Relaxed structures from a DFT study of P on Si's site at the perfect screw dislocation in SiC (F-43m)

They can include metastable forms and reference structures, such as a clean host or a free molecule. Learned potentials proposed many of the starting structures, and made any amorphous part.

The defect in the dipole's cell (C288PSi287, charge +1), relaxed in r2SCAN:
576
Lattice="16.3671 -15.1168 1.5399 15.8743 15.1168 -1.5401 0 0 12.3218" pbc="T T T"
Si 23.153 7.869 -0.749
C 10.64 7.19 -0.565
C 21.36 7.272 -0.592
Si 10.642 5.303 -0.516
Si 12.423 7.828 -0.461
Si 19.551 10.425 -0.46
C 14.234 4.709 -0.38
C 19.581 4.759 -0.439
Si 16.009 5.358 -0.376
C 15.999 7.245 -0.409
Si 17.779 7.891 -0.439
C 12.417 9.716 -0.433
C 17.769 9.779 -0.398
Si 14.194 10.364 -0.364
Si 14.262 2.822 -0.271
C 14.173 12.251 -0.252
Si 15.938 12.91 -0.222
C 10.923 -0.392 0.05
Si 31.346 0.308 0.018
Si 23.096 0.408 -0.016
C 15.88 14.796 -0.028
Si 4.423 0.368 0.068
C 19.787 -2.812 0.31
Si 10.877 -2.281 0.297
C 4.373 2.249 0.298
Si 27.691 2.781 0.321
Si 21.55 -2.153 0.397
C 25.904 2.108 0.406
C 9.128 -2.991 0.524
Si 6.147 2.866 0.505
Si 9.095 -4.819 0.601
C 6.142 4.754 0.585
C 23.4 -5.355 0.679
Si 24.063 5.345 0.692
C 24.065 7.23 0.737
C 7.285 -5.364 0.84
Si 7.937 5.335 0.82
C 7.942 7.227 0.777
Si 25.179 -4.762 0.903
C 25.133 -2.8 0.933
C 22.261 4.777 0.916
Si 9.734 7.828 0.928
Si 22.257 2.92 0.994
Si 20.463 7.906 0.986
C 20.46 9.796 1.034
Si 5.422 -2.137 1.144
C 8.271 -0.462 1.122
C 9.805 2.144 1.076
C 11.551 4.686 1.069
Si 13.33 5.327 1.135
Si 18.684 5.384 1.11
C 13.32 7.215 1.097
C 18.679 7.27 1.084
Si 15.1 7.86 1.132
Si 11.517 10.343 1.09
C 3.649 -2.8 1.201
Si 26.964 -2.241 1.202
C 20.493 2.247 1.211
Si 11.575 2.795 1.18
C 16.908 4.737 1.173
C 15.088 9.748 1.169
Si 16.865 10.397 1.169
C 15.164 2.195 1.307
Si 16.929 2.851 1.282
C 16.835 12.283 1.284
C 26.854 -0.376 1.461
C 18.752 -0.295 1.535
Si 1.754 0.339 1.549
Si 9.948 0.265 1.463
Si 15.224 0.308 1.512
Si 28.664 0.283 1.547
Si 20.482 0.361 1.454
C 13.474 -0.35 1.558
C 5.317 -0.257 1.577
C 15.41 -12.923 1.747
Si 13.519 -2.236 1.749
Si 17.178 -12.267 1.772
C 17.088 -2.834 1.768
Si 18.852 -2.176 1.785
C 28.601 2.161 1.807
Si 3.475 2.874 1.841
C 17.155 -10.38 1.879
Si 13.576 -9.795 1.915
Si 18.93 -9.735 1.942
Si 15.346 -7.258 1.92
C 15.337 -5.371 1.883
Si 17.111 -4.721 1.884
C 11.756 -2.889 1.853
C 11.791 -10.445 1.979
C 13.566 -7.907 1.954
C 18.926 -7.846 1.969
C 20.707 -5.319 2.022
Si 11.765 -4.773 1.958
Si 8.181 -2.25 2.01
Si 9.985 -7.287 2.12
Si 20.707 -7.212 2.069
C 9.986 -5.409 2.121
C 22.505 -2.795 2.06
Si 6.998 0.444 2.107
C 7.053 2.308 2.098
Si 24.978 2.806 2.098
Si 22.495 -4.703 2.157
C 24.98 4.693 2.159
Si 23.156 7.878 2.331
Si 6.377 -4.697 2.444
C 8.858 4.698 2.432
C 26.1 -5.398 2.463
C 6.385 -2.795 2.539
Si 23.113 0.449 2.495
C 23.173 2.307 2.492
Si 8.859 2.803 2.497
Si 21.362 5.392 2.5
C 10.633 7.212 2.515
C 21.364 7.274 2.491
Si 24.283 -2.232 2.576
C 19.583 4.76 2.642
Si 10.643 5.317 2.564
Si 12.419 7.838 2.618
Si 17.777 7.889 2.641
C 12.407 9.727 2.646
Si 19.549 10.419 2.62
C 27.864 -2.888 2.73
C 14.23 4.704 2.7
Si 16.007 5.355 2.705
C 15.998 7.242 2.671
C 17.767 9.776 2.682
Si 14.187 10.369 2.716
Si 2.729 -2.176 2.807
Si 29.639 -2.234 2.84
C 12.481 2.162 2.783
C 17.831 2.226 2.841
Si 14.254 2.816 2.811
Si 19.594 2.877 2.75
C 14.158 12.257 2.827
Si 15.929 12.912 2.86
C 29.594 -0.351 3.034
C 21.438 -0.258 3.018
Si 12.534 0.279 3.047
Si 17.871 0.34 3.043
C 10.732 -0.376 3.135
C 2.63 -0.293 3.057
C 16.128 -0.321 3.079
Si 26.069 0.272 3.133
Si 31.349 0.308 3.08
Si 4.365 0.359 3.141
C 15.866 14.797 3.057
C 18.076 -12.891 3.29
Si 14.504 -12.3 3.321
C 14.422 -2.866 3.304
Si 16.183 -2.206 3.273
C 14.477 -10.413 3.431
Si 16.255 -9.762 3.428
Si 14.44 -4.751 3.415
C 19.771 -2.801 3.393
Si 10.835 -2.252 3.377
C 4.371 2.25 3.38
Si 27.699 2.799 3.413
C 19.827 -10.358 3.49
C 16.245 -7.874 3.461
Si 12.67 -7.285 3.513
Si 18.024 -7.228 3.492
C 12.667 -5.401 3.484
C 18.016 -5.338 3.451
Si 19.794 -4.694 3.516
Si 21.537 -2.137 3.455
C 24.39 -0.456 3.47
C 25.926 2.145 3.514
Si 10.894 -9.807 3.567
Si 21.607 -9.729 3.631
C 10.89 -7.927 3.615
C 21.607 -7.846 3.641
C 9.046 -2.82 3.6
Si 6.136 2.922 3.596
Si 9.066 -4.744 3.678
C 6.138 4.784 3.673
Si 23.397 -7.251 3.802
C 23.403 -5.364 3.754
Si 24.058 5.342 3.772
C 24.064 7.228 3.814
C 7.28 -5.347 3.922
Si 7.94 5.344 3.901
C 7.942 7.233 3.859
Si 25.211 -4.818 3.987
C 25.245 -2.987 4.048
C 22.264 4.754 4.006
Si 9.734 7.831 4.029
Si 22.265 2.872 4.087
C 11.544 4.678 4.149
Si 20.459 7.904 4.067
C 20.453 9.789 4.116
Si 5.423 -2.159 4.223
C 9.785 2.118 4.179
Si 13.327 5.324 4.215
Si 18.682 5.383 4.191
C 13.318 7.214 4.174
C 18.677 7.267 4.164
Si 15.099 7.86 4.211
C 15.087 9.749 4.246
Si 11.514 10.341 4.185
Si 16.865 10.398 4.248
C 3.648 -2.811 4.28
Si 26.996 -2.276 4.291
C 20.494 2.249 4.293
Si 11.565 2.782 4.267
C 16.908 4.736 4.253
C 15.164 2.194 4.384
Si 16.929 2.851 4.36
C 16.836 12.286 4.361
C 27.044 -0.391 4.542
Si 20.539 0.372 4.524
C 13.472 -0.353 4.606
C 5.259 -0.292 4.634
C 18.781 -0.286 4.613
Si 1.75 0.339 4.64
Si 15.22 0.307 4.574
Si 28.74 0.281 4.628
Si 6.979 0.416 4.623
Si 9.901 0.24 4.721
C 15.41 -12.923 4.824
Si 17.178 -12.268 4.85
Si 13.515 -2.239 4.817
C 11.752 -2.895 4.91
C 17.087 -2.83 4.853
Si 18.85 -2.169 4.867
C 28.621 2.163 4.887
Si 3.474 2.874 4.925
C 17.154 -10.381 4.958
Si 13.579 -9.788 4.998
Si 18.93 -9.737 5.022
C 13.569 -7.902 5.037
C 18.923 -7.85 5.049
Si 15.347 -7.255 5.002
C 15.338 -5.368 4.967
Si 11.763 -4.777 5.026
Si 17.112 -4.718 4.966
C 11.799 -10.433 5.064
Si 20.704 -7.218 5.146
C 20.7 -5.329 5.098
C 22.488 -2.823 5.113
C 24.385 -0.471 5.143
Si 9.983 -7.289 5.183
C 9.983 -5.41 5.17
Si 22.484 -4.713 5.223
C 7.042 2.24 5.156
Si 24.961 2.803 5.178
C 24.97 4.693 5.242
Si 8.175 -2.301 5.267
Si 23.153 7.87 5.413
Si 6.367 -4.71 5.532
Si 24.291 -2.299 5.477
C 8.849 4.691 5.511
C 26.099 -5.403 5.58
C 6.367 -2.822 5.641
C 8.264 -0.471 5.608
C 23.164 2.24 5.595
Si 8.839 2.796 5.575
Si 10.641 5.307 5.646
Si 21.359 5.396 5.573
C 10.637 7.195 5.597
C 21.36 7.274 5.569
C 19.581 4.76 5.722
Si 12.421 7.831 5.7
Si 17.779 7.891 5.721
C 12.414 9.719 5.729
Si 19.551 10.424 5.701
C 27.866 -2.892 5.84
Si 19.592 2.878 5.828
C 14.235 4.709 5.78
Si 16.01 5.358 5.785
C 15.999 7.245 5.751
C 17.769 9.779 5.763
Si 14.191 10.366 5.798
Si 2.732 -2.171 5.886
Si 29.634 -2.237 5.935
C 12.499 2.165 5.864
C 17.828 2.226 5.921
Si 14.262 2.822 5.89
C 14.166 12.252 5.91
Si 15.934 12.91 5.94
Si 26.023 0.246 6.031
C 29.591 -0.353 6.147
C 2.659 -0.287 6.141
C 21.382 -0.289 6.12
Si 12.617 0.279 6.125
Si 17.867 0.341 6.112
Si 23.1 0.42 6.125
C 15.878 14.796 6.134
C 10.924 -0.392 6.211
C 16.114 -0.319 6.157
Si 31.343 0.307 6.179
Si 4.422 0.368 6.23
C 18.074 -12.891 6.372
Si 14.511 -12.294 6.402
C 14.412 -2.861 6.385
Si 16.176 -2.204 6.353
C 14.483 -10.41 6.511
Si 16.257 -9.76 6.508
C 16.247 -7.874 6.542
C 18.017 -5.34 6.532
Si 14.435 -4.748 6.496
C 19.771 -2.81 6.474
Si 10.878 -2.281 6.458
Si 21.537 -2.154 6.523
C 4.373 2.249 6.46
Si 27.689 2.784 6.482
C 19.828 -10.356 6.571
Si 10.888 -9.803 6.647
Si 12.666 -7.28 6.594
Si 18.024 -7.228 6.572
C 12.659 -5.394 6.565
Si 19.793 -4.699 6.594
C 25.907 2.117 6.571
Si 21.606 -9.721 6.721
C 10.882 -7.913 6.696
C 21.608 -7.837 6.725
C 9.129 -2.991 6.685
Si 6.147 2.867 6.666
C 6.143 4.755 6.746
C 23.399 -5.345 6.835
Si 9.096 -4.819 6.762
Si 23.4 -7.241 6.883
Si 24.063 5.348 6.854
C 7.942 7.23 6.936
C 24.066 7.232 6.899
C 7.285 -5.364 7.002
Si 7.937 5.337 6.979
Si 25.182 -4.745 7.073
C 22.261 4.783 7.081
Si 9.734 7.829 7.094
Si 20.463 7.906 7.148
C 25.167 -2.82 7.155
C 9.805 2.144 7.237
Si 22.256 2.926 7.156
C 11.551 4.686 7.229
C 18.679 7.27 7.245
C 20.46 9.796 7.195
Si 5.422 -2.138 7.305
C 8.271 -0.462 7.283
Si 11.575 2.795 7.34
C 16.909 4.737 7.334
Si 13.331 5.327 7.295
Si 18.684 5.384 7.271
C 13.32 7.215 7.257
Si 15.1 7.861 7.292
C 15.088 9.748 7.329
Si 11.517 10.343 7.256
Si 16.865 10.397 7.33
C 3.649 -2.8 7.362
Si 26.955 -2.248 7.372
C 20.493 2.252 7.374
Si 16.929 2.851 7.443
C 16.835 12.283 7.444
C 15.165 2.195 7.468
C 26.85 -0.374 7.619
Si 9.948 0.265 7.624
Si 20.482 0.366 7.608
C 13.474 -0.35 7.719
C 5.317 -0.257 7.738
C 18.752 -0.291 7.697
Si 1.752 0.339 7.71
Si 15.225 0.309 7.673
Si 28.658 0.283 7.705
C 15.41 -12.923 7.908
Si 17.177 -12.266 7.932
C 17.087 -2.833 7.933
Si 13.519 -2.235 7.91
Si 18.848 -2.172 7.944
C 17.155 -10.379 8.039
C 15.338 -5.37 8.045
Si 17.112 -4.72 8.045
C 11.756 -2.888 8.014
C 28.602 2.162 7.968
Si 3.475 2.874 8.002
C 11.793 -10.442 8.14
Si 13.576 -9.793 8.076
Si 18.93 -9.734 8.102
C 13.568 -7.906 8.116
C 18.926 -7.845 8.13
Si 15.347 -7.257 8.081
Si 11.765 -4.773 8.119
Si 20.707 -7.21 8.227
C 20.707 -5.317 8.182
C 22.507 -2.794 8.216
Si 8.181 -2.25 8.171
Si 9.985 -7.286 8.281
C 9.987 -5.408 8.282
Si 22.494 -4.7 8.31
Si 6.998 0.443 8.268
C 7.053 2.308 8.259
Si 24.982 2.806 8.252
C 24.981 4.694 8.32
Si 23.156 7.879 8.493
C 26.1 -5.395 8.637
Si 6.378 -4.696 8.605
Si 23.117 0.447 8.645
C 8.858 4.697 8.592
C 6.385 -2.795 8.7
Si 24.285 -2.239 8.722
C 23.177 2.305 8.653
Si 8.859 2.803 8.657
Si 10.644 5.314 8.725
Si 21.363 5.393 8.663
C 10.636 7.207 8.677
C 21.363 7.275 8.654
C 19.583 4.761 8.804
C 15.998 7.242 8.832
Si 12.421 7.835 8.779
Si 17.778 7.889 8.802
C 12.411 9.724 8.808
C 17.768 9.776 8.843
Si 19.549 10.419 8.781
C 27.86 -2.887 8.905
C 12.481 2.161 8.944
Si 19.595 2.879 8.912
C 14.231 4.704 8.861
Si 16.007 5.355 8.865
Si 14.19 10.369 8.878
Si 2.728 -2.176 8.968
Si 29.638 -2.234 9.006
C 17.831 2.227 9.004
Si 14.254 2.815 8.971
C 14.162 12.257 8.989
Si 15.932 12.912 9.021
C 2.629 -0.293 9.218
C 16.128 -0.32 9.241
C 21.439 -0.25 9.177
C 29.59 -0.35 9.195
Si 12.534 0.279 9.208
Si 17.871 0.342 9.204
Si 31.348 0.309 9.241
C 15.866 14.798 9.218
C 10.732 -0.376 9.296
Si 26.072 0.269 9.287
Si 4.365 0.359 9.302
Si 16.183 -2.205 9.436
C 18.076 -12.891 9.451
Si 14.504 -12.299 9.481
C 14.423 -2.865 9.466
Si 10.835 -2.252 9.538
C 4.371 2.25 9.541
C 14.478 -10.412 9.592
Si 16.256 -9.761 9.588
C 16.247 -7.872 9.622
C 12.668 -5.4 9.645
C 18.021 -5.335 9.613
Si 14.44 -4.75 9.577
C 19.782 -2.797 9.561
Si 21.537 -2.115 9.586
C 24.389 -0.476 9.633
Si 27.7 2.797 9.571
C 19.828 -10.357 9.65
Si 10.895 -9.806 9.727
Si 12.671 -7.284 9.673
Si 18.026 -7.226 9.653
Si 19.8 -4.692 9.676
C 25.926 2.14 9.671
Si 21.607 -9.729 9.791
C 10.891 -7.926 9.776
C 21.607 -7.845 9.801
Si 9.066 -4.743 9.839
C 9.046 -2.82 9.761
Si 6.136 2.921 9.757
C 6.138 4.783 9.834
C 23.404 -5.364 9.917
Si 24.059 5.34 9.932
Si 23.398 -7.256 9.962
C 7.943 7.231 10.02
C 24.064 7.227 9.975
C 7.28 -5.346 10.083
Si 7.941 5.34 10.062
Si 25.208 -4.834 10.16
Si 22.269 2.865 10.245
C 22.265 4.75 10.168
Si 9.737 7.821 10.19
Si 20.459 7.905 10.229
C 25.222 -2.975 10.27
C 9.785 2.117 10.339
C 11.545 4.676 10.31
C 13.319 7.212 10.335
C 18.677 7.268 10.325
C 20.453 9.79 10.277
Si 11.521 10.336 10.347
C 3.649 -2.811 10.44
Si 5.424 -2.159 10.383
Si 11.565 2.78 10.428
C 16.907 4.737 10.415
Si 13.328 5.322 10.375
Si 18.682 5.383 10.352
Si 15.1 7.859 10.372
C 15.089 9.748 10.407
Si 16.867 10.398 10.409
Si 27.015 -2.269 10.465
C 15.164 2.194 10.545
C 20.497 2.248 10.456
Si 16.928 2.851 10.522
C 16.839 12.286 10.521
C 27.04 -0.388 10.708
Si 15.22 0.307 10.735
Si 20.539 0.372 10.687
C 13.472 -0.353 10.767
C 5.259 -0.292 10.795
C 18.783 -0.285 10.775
Si 1.75 0.339 10.801
Si 28.744 0.283 10.789
Si 6.979 0.416 10.784
Si 9.901 0.24 10.882
C 15.411 -12.923 10.985
Si 17.178 -12.267 11.011
C 17.092 -2.829 11.015
Si 13.515 -2.239 10.978
Si 18.856 -2.166 11.031
C 28.621 2.163 11.047
C 17.155 -10.38 11.119
C 15.34 -5.367 11.128
Si 17.115 -4.717 11.127
C 11.752 -2.895 11.071
Si 3.474 2.874 11.086
C 11.799 -10.434 11.225
Si 13.579 -9.789 11.159
Si 18.931 -9.735 11.183
C 13.57 -7.902 11.198
C 18.927 -7.846 11.21
Si 15.348 -7.255 11.163
Si 11.763 -4.778 11.187
Si 9.983 -7.289 11.343
Si 20.708 -7.216 11.307
C 9.983 -5.41 11.331
C 20.71 -5.319 11.261
C 22.556 -2.822 11.316
C 24.368 -0.531 11.3
C 7.042 2.24 11.317
Si 24.963 2.799 11.333
Si 22.5 -4.734 11.398
Si 8.175 -2.302 11.428
C 24.971 4.689 11.402
P 24.296 -2.306 11.625
C 26.103 -5.409 11.74
Si 6.367 -4.71 11.694
Si 8.839 2.794 11.736
C 8.849 4.689 11.672
Si 21.359 5.394 11.733
C 6.367 -2.823 11.802
C 8.264 -0.472 11.769
C 23.174 2.219 11.75
C 27.873 -2.895 12.004
Si 2.734 -2.17 12.047
C 12.499 2.165 12.025
Si 19.592 2.876 11.989
Si 29.644 -2.238 12.098
C 17.827 2.226 12.082
Si 26.042 0.245 12.205
C 29.592 -0.354 12.308
C 2.66 -0.286 12.302
C 16.114 -0.319 12.317
C 21.382 -0.297 12.282
Si 12.617 0.279 12.286
Si 17.867 0.341 12.275
C 18.073 -12.891 12.532
C 14.412 -2.861 12.545
Si 16.177 -2.204 12.514
Si 14.513 -12.294 12.563
C 14.483 -10.41 12.672
C 19.827 -10.356 12.732
Si 16.258 -9.76 12.669
C 16.248 -7.874 12.702
Si 18.026 -7.228 12.734
C 12.659 -5.395 12.725
C 18.02 -5.34 12.693
Si 14.435 -4.748 12.657
Si 10.888 -9.804 12.807
Si 12.666 -7.281 12.754
Si 19.797 -4.7 12.759
Si 21.606 -9.723 12.882
C 10.881 -7.915 12.856
C 21.608 -7.839 12.887
Si 23.401 -7.252 13.048
